Relaxed structures from a DFT study of gaseous SiCl3(OH); name: trichloro(hydroxy)silane

They can include metastable forms and fragments. An ion may have rearranged or come apart. Learned potentials proposed many of the starting structures.

The cation of SiCl3(OH) (3 Cl, 1 H, 1 O and 1 Si atoms, charge +1, doublet), relaxed in ωB97X-D3(BJ):
6
pbc="F F F"
Si -0.125 -0.074 -0.155
Cl -0.02 -1.493 -1.51
Cl -0.867 1.73 -0.877
Cl -1.96 0.026 0.821
O 1.074 0.154 0.844
H 1.898 -0.344 0.878

The anion of SiCl3(OH) (3 Cl, 1 H, 1 O and 1 Si atoms, charge -1, doublet), relaxed in ωB97X-D3(BJ):
6
pbc="F F F"
Si -0.017 0.24 0.48
Cl -1.554 1.347 -0.484
Cl 1.397 1.896 0.875
Cl -1.249 -1.718 0.801
O 0.904 -0.456 -0.723
H 0.519 -1.309 -0.949
